Relaxed structures: C2/m NbAs2(001) on F-43m NiMnSb(110)

6 cells of NbAs2(001) on 4 of NiMnSb(110), with [110] along [1-1-1]; the film is strained by +2.3% and −0.5% in the plane and −0.5% along its normal. The learned potential PET-MAD placed the film on the substrate, for up to three pairs of terminations. DFT then relaxed up to 6 Å on each side of the interface, with the rest of the substrate held and the rest of the film rigid, and the same atoms of each slab alone.

The interface (48 As, 24 Mn, 24 Nb, 24 Ni and 24 Sb atoms), relaxed in r2SCAN+rVV10:
144
Lattice="8.2965 5.8666 0 -8.2965 5.8666 0 0 0 38.4" pbc="T T F"
Ni 0 1.467 7.001
Mn -2.074 2.933 7.001
Mn 2.074 2.933 7.001
Sb -6.222 5.867 7.001
Sb -2.074 5.867 7.001
Sb 2.074 5.867 7.001
Sb 6.222 5.867 7.001
Ni -4.148 7.333 7.001
Ni 0 7.333 7.001
Ni 4.148 7.333 7.001
Mn -2.074 8.8 7.001
Mn 2.074 8.8 7.001
Mn 0 0 9.075
Sb -4.148 2.933 9.075
Sb 0 2.933 9.075
Sb 4.148 2.933 9.075
Ni -6.222 4.4 9.075
Ni -2.074 4.4 9.075
Ni 2.074 4.4 9.075
Ni 6.222 4.4 9.075
Mn -4.148 5.867 9.075
Mn 0 5.867 9.075
Mn 4.148 5.867 9.075
Sb 0 8.8 9.075
Ni 0 1.467 11.149
Mn -2.074 2.933 11.149
Mn 2.074 2.933 11.149
Sb -6.222 5.867 11.149
Sb -2.074 5.867 11.149
Sb 2.074 5.867 11.149
Sb 6.222 5.867 11.149
Ni -4.148 7.333 11.149
Ni 0 7.333 11.149
Ni 4.148 7.333 11.149
Mn -2.074 8.8 11.149
Mn 2.074 8.8 11.149
Sb 0 2.942 13.205
Sb -4.151 2.964 13.193
Ni -6.228 4.412 13.241
Ni -2.077 4.415 13.245
Ni 2.075 4.398 13.224
Mn -8.289 5.861 13.214
Mn -0.016 5.864 13.217
Mn 4.15 5.868 13.211
Sb -4.149 8.795 13.237
Sb -0.005 8.802 13.215
Ni -2.078 10.258 13.215
Mn -4.154 5.891 13.261
Ni 4.144 7.358 15.234
Ni 0.018 1.447 15.252
Mn -2.047 2.948 15.29
Mn 2.078 2.961 15.287
Sb 2.056 5.903 15.27
Sb 6.241 5.883 15.272
Ni -0.035 7.32 15.271
Mn -2.069 8.819 15.307
Mn 2.032 8.831 15.281
Sb -6.215 5.875 15.356
Sb -2.11 5.854 15.381
Ni -4.156 7.353 15.366
Sb 0.058 2.954 17.231
Sb 4.102 8.83 17.204
Mn 4.201 5.966 17.289
Sb 4.117 3.049 17.383
Ni 2.055 4.562 17.41
Mn -0.055 5.86 17.353
Sb 0.038 8.743 17.362
Ni -2.013 10.286 17.367
Mn -0.054 0.058 17.481
Ni -6.192 4.525 17.516
Ni -2.085 4.337 17.57
Mn -4.147 6.032 17.561
As 5.801 5.686 19.439
Nb -0.937 2.024 19.642
Nb -3.801 4.065 19.646
Nb 3.187 4.974 19.635
Nb -6.46 6.039 19.617
Nb -2.261 8.907 19.559
Nb 0.433 7.075 19.696
As -1.204 4.773 19.844
As 1.619 2.783 20.106
As -3.886 6.734 20.106
As 3.009 7.634 20.088
As 0.293 9.752 20.247
As -2.643 2.675 21.61
As 4.333 3.651 21.608
As 0.146 0.717 21.669
As -5.427 4.635 21.669
As 1.541 5.594 21.654
As -1.245 7.565 21.679
Nb -0.05 3.381 22.145
Nb -2.833 5.323 22.152
Nb 4.085 6.329 22.184
Nb -5.579 7.273 22.196
Nb 1.331 8.257 22.212
Nb -1.441 10.216 22.185
As -0.948 5.057 24.05
As 1.808 3.106 24.058
As 5.97 6.048 24.053
As -3.703 7.007 24.066
As 3.217 7.984 24.071
As 0.425 9.948 24.08
As -0.894 2.182 24.442
As -3.66 4.138 24.442
As 3.254 5.116 24.442
As -6.425 6.093 24.442
As 0.489 7.071 24.442
As -2.277 9.027 24.442
Nb 0.988 1.928 26.306
Nb -1.777 3.883 26.306
Nb 5.136 4.861 26.306
Nb -4.543 5.839 26.306
Nb 2.371 6.816 26.306
Nb -0.395 8.772 26.306
As 3.565 2.637 26.86
As 0.799 4.592 26.86
As 7.713 5.57 26.86
As -1.966 6.548 26.86
As 4.948 7.526 26.86
As 2.182 9.481 26.86
As -0.663 2.525 28.431
As -3.428 4.48 28.431
As 3.486 5.458 28.431
As -6.194 6.436 28.431
As 0.72 7.413 28.431
As -2.045 9.369 28.431
Nb 1.908 3.227 28.921
Nb -0.857 5.183 28.921
Nb 6.057 6.161 28.921
Nb -3.623 7.138 28.921
Nb 3.291 8.116 28.921
Nb 0.526 10.072 28.921
As 3.748 2.893 30.959
As 0.982 4.848 30.959
As 7.896 5.826 30.959
As -1.783 6.804 30.959
As 5.131 7.782 30.959
As 2.365 9.737 30.959
As 1.383 2.479 31.393
As -1.382 4.435 31.393
As 5.532 5.413 31.393
As -4.148 6.39 31.393
As 2.766 7.368 31.393
As 0.001 9.324 31.393

The strained slab of C2/m NbAs2(001) alone (48 As and 24 Nb atoms), relaxed in r2SCAN+rVV10:
72
Lattice="8.2965 5.8666 0 -8.2965 5.8666 0 0 0 25.6" pbc="T T F"
As 1.114 2.154 7.021
As -1.651 4.11 7.021
As 5.262 5.087 7.021
As -4.417 6.065 7.021
As 2.497 7.043 7.021
As -0.269 8.998 7.021
Nb -1.536 1.338 7.379
Nb -4.302 3.294 7.379
Nb 2.612 4.272 7.379
Nb -7.067 5.25 7.379
Nb -0.153 6.227 7.379
Nb -2.919 8.183 7.379
As 0.111 0.732 9.208
As -2.655 2.688 9.208
As 4.259 3.665 9.208
As -5.421 4.643 9.208
As 1.493 5.621 9.208
As -1.272 7.577 9.208
Nb -0.031 3.465 9.316
Nb -2.796 5.42 9.316
Nb 4.117 6.398 9.316
Nb -5.562 7.376 9.316
Nb 1.352 8.354 9.316
Nb -1.414 10.309 9.316
As 1.788 3.106 11.254
As -0.977 5.061 11.254
As 5.937 6.039 11.254
As -3.743 7.017 11.254
As 3.171 7.994 11.254
As 0.406 9.95 11.254
As -0.91 2.207 11.657
As -3.676 4.163 11.657
As 3.238 5.141 11.657
As -6.441 6.119 11.657
As 0.473 7.096 11.657
As -2.293 9.052 11.657
Nb 0.972 1.953 13.52
Nb -1.793 3.908 13.52
Nb 5.12 4.886 13.52
Nb -4.559 5.864 13.52
Nb 2.355 6.841 13.52
Nb -0.41 8.797 13.52
As 3.549 2.662 14.074
As 0.783 4.617 14.074
As 7.697 5.595 14.074
As -1.982 6.573 14.074
As 4.932 7.551 14.074
As 2.166 9.506 14.074
As -0.679 2.55 15.646
As -3.444 4.505 15.646
As 3.469 5.483 15.646
As -6.21 6.461 15.646
As 0.704 7.439 15.646
As -2.062 9.394 15.646
Nb 1.892 3.253 16.135
Nb -0.873 5.208 16.135
Nb 6.041 6.186 16.135
Nb -3.639 7.164 16.135
Nb 3.275 8.141 16.135
Nb 0.509 10.097 16.135
As 3.732 2.918 18.174
As 0.966 4.874 18.174
As 7.88 5.851 18.174
As -1.799 6.829 18.174
As 5.115 7.807 18.174
As 2.349 9.762 18.174
As 1.367 2.505 18.608
As -1.398 4.46 18.608
As 5.516 5.438 18.608
As -4.164 6.416 18.608
As 2.75 7.393 18.608
As -0.015 9.349 18.608

The interface (48 As, 24 Mn, 24 Nb, 24 Ni and 24 Sb atoms), relaxed in r2SCAN+rVV10:
144
Lattice="8.2965 5.8666 0 -8.2965 5.8666 0 0 0 38.4" pbc="T T F"
Ni 0 1.467 6.699
Mn -2.074 2.933 6.699
Mn 2.074 2.933 6.699
Sb -6.222 5.867 6.699
Sb -2.074 5.867 6.699
Sb 2.074 5.867 6.699
Sb 6.222 5.867 6.699
Ni -4.148 7.333 6.699
Ni 0 7.333 6.699
Ni 4.148 7.333 6.699
Mn -2.074 8.8 6.699
Mn 2.074 8.8 6.699
Mn 0 0 8.773
Sb -4.148 2.933 8.773
Sb 0 2.933 8.773
Sb 4.148 2.933 8.773
Ni -6.222 4.4 8.773
Ni -2.074 4.4 8.773
Ni 2.074 4.4 8.773
Ni 6.222 4.4 8.773
Mn -4.148 5.867 8.773
Mn 0 5.867 8.773
Mn 4.148 5.867 8.773
Sb 0 8.8 8.773
Ni 0 1.467 10.847
Mn -2.074 2.933 10.847
Mn 2.074 2.933 10.847
Sb -6.222 5.867 10.847
Sb -2.074 5.867 10.847
Sb 2.074 5.867 10.847
Sb 6.222 5.867 10.847
Ni -4.148 7.333 10.847
Ni 0 7.333 10.847
Ni 4.148 7.333 10.847
Mn -2.074 8.8 10.847
Mn 2.074 8.8 10.847
Mn 0.003 0.021 12.938
Sb 0.006 2.927 12.947
Sb 4.146 2.937 12.907
Ni -6.218 4.404 12.916
Ni -2.07 4.382 12.916
Ni 2.078 4.398 12.925
Mn -4.15 5.849 12.9
Mn 0.014 5.851 12.913
Mn 4.151 5.867 12.929
Sb 0.022 8.8 12.913
Sb 4.148 8.791 12.928
Ni -2.062 10.264 12.903
Mn -2.068 8.742 14.894
Mn -2.104 2.94 15.025
Mn 2.092 2.948 15.007
Sb -6.234 5.894 14.977
Sb -2.089 5.877 14.962
Sb 2.115 5.853 15.029
Sb 6.237 5.888 14.97
Ni -4.152 7.309 14.954
Ni 0.031 7.294 14.965
Ni 4.164 7.334 15.023
Mn 2.121 8.825 14.988
Ni 0.002 1.488 15.081
Sb 0.098 8.874 16.892
Ni -2.028 10.18 16.878
Ni -2.184 4.452 17.002
Sb -4.114 8.764 16.999
Sb 0.006 3.073 17.052
Ni 2.169 4.407 17.12
Ni -6.295 4.553 17.089
Mn -0.02 5.855 17.068
Sb 4.025 8.841 17.09
Mn -4.299 6.045 17.241
Mn 4.328 5.979 17.226
Mn -0.192 0.145 17.371
As -6.426 6.059 18.893
As -2.828 5.239 19.031
As 2.848 5.212 19.14
As 0.099 7.261 19.11
As -2.038 10.032 19.059
As -1.337 1.94 19.151
Nb 0.736 1.907 20.757
Nb -4.736 5.961 20.775
Nb -2.018 3.88 20.931
Nb 4.752 5 20.894
Nb 2.08 6.943 20.854
Nb -0.657 8.892 20.904
As 3.292 2.693 21.414
As 0.528 4.61 21.398
As 1.947 9.583 21.448
As 7.442 5.679 21.473
As -2.193 6.7 21.498
As 4.627 7.602 21.452
As -6.522 6.396 22.834
As -0.934 2.46 22.916
As -3.76 4.466 22.878
As 3.088 5.467 22.935
As 0.401 7.394 22.917
As -2.418 9.351 22.892
Nb 1.575 3.194 23.472
Nb -1.169 5.146 23.474
Nb 5.7 6.141 23.499
Nb -3.986 7.107 23.498
Nb 2.95 8.108 23.521
Nb 0.196 10.035 23.497
As 3.453 2.946 25.363
As 0.687 4.901 25.363
As 7.601 5.879 25.363
As -2.078 6.856 25.363
As 4.835 7.834 25.363
As 2.07 9.79 25.363
As 0.706 1.96 25.73
As -2.059 3.916 25.73
As 4.854 4.894 25.73
As -4.825 5.872 25.73
As 2.089 6.849 25.73
As -0.677 8.805 25.73
Nb -0.169 3.665 27.584
Nb -2.934 5.621 27.584
Nb 3.98 6.599 27.584
Nb -5.699 7.577 27.584
Nb 1.214 8.554 27.584
Nb -1.551 10.51 27.584
As -1.741 1.438 28.162
As -4.506 3.393 28.162
As 2.407 4.371 28.162
As -7.272 5.349 28.162
As -0.358 6.326 28.162
As -3.124 8.282 28.162
As 0.943 2.305 29.732
As -1.822 4.26 29.732
As 5.091 5.238 29.732
As -4.588 6.216 29.732
As 2.326 7.194 29.732
As -0.44 9.149 29.732
Nb 3.519 3.013 30.239
Nb 0.754 4.969 30.239
Nb 7.668 5.947 30.239
Nb -2.012 6.924 30.239
Nb 4.902 7.902 30.239
Nb 2.137 9.857 30.239
As -1.174 2.237 31.672
As -3.939 4.193 31.672
As 2.975 5.17 31.672
As -6.704 6.148 31.672
As 0.209 7.126 31.672
As -2.556 9.081 31.672

The strained slab of C2/m NbAs2(001) alone (48 As and 24 Nb atoms), relaxed in r2SCAN+rVV10:
72
Lattice="8.2965 5.8666 0 -8.2965 5.8666 0 0 0 25.92" pbc="T T F"
As -1.197 2.352 6.703
As -6.53 6.319 6.655
As 2.795 4.977 6.838
As -0.129 7.085 6.784
As -2.582 5.763 6.923
As -1.559 10.525 6.874
Nb 0.709 2.01 8.37
Nb 4.717 4.975 8.418
Nb -4.839 6.015 8.387
Nb 1.994 6.815 8.421
Nb -2.008 3.847 8.491
Nb -0.612 8.842 8.515
As 4.609 7.579 9.017
As 1.941 9.563 9.014
As 3.299 2.731 9.087
As 0.509 4.644 9.088
As 7.487 5.769 9.058
As -2.16 6.755 9.197
As -3.787 4.479 10.487
As 3.09 5.466 10.539
As -6.527 6.421 10.492
As -2.408 9.368 10.484
As -0.959 2.483 10.564
As 0.423 7.39 10.569
Nb 1.565 3.204 11.112
Nb -1.192 5.15 11.127
Nb 5.681 6.14 11.075
Nb -3.988 7.113 11.128
Nb 2.95 8.105 11.113
Nb 0.2 10.057 11.085
As 3.443 2.95 12.976
As 0.678 4.905 12.976
As 7.592 5.883 12.976
As -2.087 6.861 12.976
As 4.826 7.838 12.976
As 2.061 9.794 12.976
As 0.697 1.964 13.344
As -2.068 3.92 13.344
As 4.845 4.898 13.344
As -4.834 5.876 13.344
As 2.08 6.853 13.344
As -0.686 8.809 13.344
Nb -0.178 3.67 15.198
Nb -2.943 5.625 15.198
Nb 3.971 6.603 15.198
Nb -5.709 7.581 15.198
Nb 1.205 8.558 15.198
Nb -1.56 10.514 15.198
As -1.75 1.442 15.775
As -4.516 3.397 15.775
As 2.398 4.375 15.775
As -7.281 5.353 15.775
As -0.367 6.33 15.775
As -3.133 8.286 15.775
As 0.934 2.309 17.346
As -1.832 4.264 17.346
As 5.082 5.242 17.346
As -4.597 6.22 17.346
As 2.317 7.198 17.346
As -0.449 9.153 17.346
Nb 3.51 3.017 17.853
Nb 0.745 4.973 17.853
Nb 7.658 5.951 17.853
Nb -2.021 6.928 17.853
Nb 4.893 7.906 17.853
Nb 2.127 9.862 17.853
As -1.183 2.241 19.286
As -3.948 4.197 19.286
As 2.966 5.174 19.286
As -6.714 6.152 19.286
As 0.2 7.13 19.286
As -2.565 9.085 19.286

The interface (48 As, 24 Mn, 24 Nb, 24 Ni and 24 Sb atoms), relaxed in r2SCAN+rVV10:
144
Lattice="8.2965 5.8666 0 -8.2965 5.8666 0 0 0 38.4" pbc="T T F"
Ni 0 1.467 7.226
Mn -2.074 2.933 7.226
Mn 2.074 2.933 7.226
Sb -6.222 5.867 7.226
Sb -2.074 5.867 7.226
Sb 2.074 5.867 7.226
Sb 6.222 5.867 7.226
Ni -4.148 7.333 7.226
Ni 0 7.333 7.226
Ni 4.148 7.333 7.226
Mn -2.074 8.8 7.226
Mn 2.074 8.8 7.226
Mn 0 0 9.3
Sb -4.148 2.933 9.3
Sb 0 2.933 9.3
Sb 4.148 2.933 9.3
Ni -6.222 4.4 9.3
Ni -2.074 4.4 9.3
Ni 2.074 4.4 9.3
Ni 6.222 4.4 9.3
Mn -4.148 5.867 9.3
Mn 0 5.867 9.3
Mn 4.148 5.867 9.3
Sb 0 8.8 9.3
Ni 0 1.467 11.374
Mn -2.074 2.933 11.374
Mn 2.074 2.933 11.374
Sb -6.222 5.867 11.374
Sb -2.074 5.867 11.374
Sb 2.074 5.867 11.374
Sb 6.222 5.867 11.374
Ni -4.148 7.333 11.374
Ni 0 7.333 11.374
Ni 4.148 7.333 11.374
Mn -2.074 8.8 11.374
Mn 2.074 8.8 11.374
Ni -6.216 4.407 13.441
Ni -2.08 4.387 13.448
Ni 2.085 4.379 13.44
Mn 0.002 5.825 13.402
Sb 0.005 8.814 13.416
Sb 4.154 8.792 13.448
Mn 0.008 0.022 13.474
Sb -0.009 2.921 13.471
Ni 6.233 4.414 13.458
Mn -4.156 5.876 13.458
Mn 4.162 5.865 13.451
Sb -4.131 8.797 13.461
Ni 0.014 7.27 15.411
Mn 2.07 8.783 15.438
Mn 2.078 2.917 15.504
Sb 2.111 5.843 15.524
Sb -6.234 5.884 15.526
Sb -2.107 5.879 15.502
Ni 4.177 7.296 15.538
Mn -2.022 8.801 15.482
Ni 0.001 1.489 15.608
Mn -2.08 2.958 15.557
Sb 6.272 5.853 15.581
Ni -4.154 7.342 15.577
Sb -4.216 3.073 17.41
Sb 0.069 8.749 17.402
Ni 2.18 4.361 17.549
Mn -0.088 5.951 17.523
Sb -3.972 8.846 17.547
Ni 2.018 10.291 17.532
Sb -0.015 3.123 17.557
Ni -2.141 4.531 17.614
Mn 4.258 5.918 17.668
Ni -1.907 10.259 17.678
Mn -0.004 0.088 17.792
Mn -4.238 5.972 17.866
As -6.816 5.031 19.677
As 6.765 6.803 19.729
As -2.479 7.659 19.689
As 2.429 4.168 19.811
As -3.55 2.592 19.911
As 0.428 5.794 19.909
As -2.52 4.823 19.978
As -5.363 6.897 20.086
As 1.616 7.869 20.125
As -1.338 9.78 20.09
As 4.218 5.735 20.237
As 0.009 2.722 20.325
Nb -3.486 6.537 21.898
Nb 0.645 9.511 21.884
Nb 2.011 2.637 21.956
Nb -0.725 4.598 21.976
Nb 6.144 5.545 22.007
Nb 3.422 7.522 22.007
As 0.443 0.414 22.585
As -2.306 2.365 22.628
As 4.604 3.322 22.567
As -5.069 4.323 22.551
As 1.848 5.305 22.646
As -0.923 7.279 22.56
As -2.46 5.11 24.011
As -5.2 7.051 24.015
As 1.679 8.057 24.021
As -1.055 9.976 24.025
As 0.312 3.144 24.05
As 4.453 6.071 24.071
Nb -1.267 0.907 24.637
Nb -4.032 2.863 24.637
Nb 2.881 3.841 24.637
Nb -6.798 4.818 24.637
Nb 0.116 5.796 24.637
Nb -2.65 7.752 24.637
As 0.613 0.649 26.502
As -2.153 2.605 26.502
As 4.761 3.583 26.502
As -4.918 4.56 26.502
As 1.995 5.538 26.502
As -0.77 7.494 26.502
As 2.042 2.669 26.896
As -0.723 4.624 26.896
As 6.19 5.602 26.896
As -3.489 6.58 26.896
As 3.425 7.558 26.896
As 0.66 9.513 26.896
Nb 1.129 4.309 28.82
Nb -1.636 6.264 28.82
Nb 5.277 7.242 28.82
Nb -4.402 8.22 28.82
Nb 2.512 9.198 28.82
Nb -0.254 11.153 28.82
As -0.395 2.15 28.977
As -3.161 4.105 28.977
As 3.753 5.083 28.977
As -5.926 6.061 28.977
As 0.987 7.038 28.977
As -1.778 8.994 28.977
Nb 1.12 1.353 30.858
Nb -1.645 3.308 30.858
Nb 5.268 4.286 30.858
Nb -4.411 5.264 30.858
Nb 2.503 6.241 30.858
Nb -0.263 8.197 30.858
As 2.616 3.495 31.161
As -0.149 5.451 31.161
As 6.765 6.428 31.161
As -2.915 7.406 31.161
As 3.999 8.384 31.161
As 1.234 10.34 31.161

The strained slab of C2/m NbAs2(001) alone (48 As and 24 Nb atoms), relaxed in r2SCAN+rVV10:
72
Lattice="8.2965 5.8666 0 -8.2965 5.8666 0 0 0 25.6" pbc="T T F"
As 2.519 3.314 6.98
As -0.247 5.27 6.98
As 6.667 6.246 6.979
As -3.011 7.224 6.98
As 3.901 8.204 6.98
As 1.137 10.158 6.98
As 0.145 2.894 7.513
As -2.62 4.849 7.512
As 4.293 5.827 7.513
As -5.385 6.804 7.513
As 1.528 7.782 7.512
As -1.237 9.737 7.513
Nb 2.042 2.638 9.451
Nb -0.724 4.594 9.451
Nb 6.19 5.571 9.451
Nb -3.489 6.549 9.451
Nb 3.425 7.527 9.451
Nb 0.659 9.482 9.451
As 0.471 0.418 9.999
As -2.295 2.374 9.999
As 4.619 3.351 9.999
As -5.06 4.329 9.999
As 1.854 5.307 9.999
As -0.912 7.263 9.999
As 0.34 3.17 11.52
As -2.426 5.126 11.52
As 4.488 6.104 11.52
As -5.191 7.081 11.52
As 1.722 8.059 11.52
As -1.043 10.014 11.52
Nb -1.238 0.935 12.079
Nb -4.003 2.891 12.079
Nb 2.911 3.869 12.079
Nb -6.768 4.846 12.079
Nb 0.145 5.824 12.079
Nb -2.62 7.78 12.079
As 0.642 0.677 13.944
As -2.123 2.633 13.944
As 4.79 3.611 13.944
As -4.889 4.588 13.944
As 2.025 5.566 13.944
As -0.741 7.522 13.944
As 2.072 2.697 14.338
As -0.694 4.652 14.338
As 6.22 5.63 14.338
As -3.459 6.608 14.338
As 3.454 7.586 14.338
As 0.689 9.541 14.338
Nb 1.159 4.337 16.262
Nb -1.607 6.292 16.262
Nb 5.307 7.27 16.262
Nb -4.373 8.248 16.262
Nb 2.541 9.226 16.262
Nb -0.224 11.181 16.262
As -0.366 2.178 16.419
As -3.131 4.133 16.419
As 3.782 5.111 16.419
As -5.897 6.089 16.419
As 1.017 7.066 16.419
As -1.749 9.022 16.419
Nb 1.149 1.38 18.3
Nb -1.616 3.336 18.3
Nb 5.298 4.314 18.3
Nb -4.381 5.292 18.3
Nb 2.532 6.269 18.3
Nb -0.233 8.225 18.3
As 2.646 3.523 18.603
As -0.12 5.479 18.603
As 6.794 6.457 18.603
As -2.885 7.434 18.603
As 4.029 8.412 18.603
As 1.263 10.367 18.603
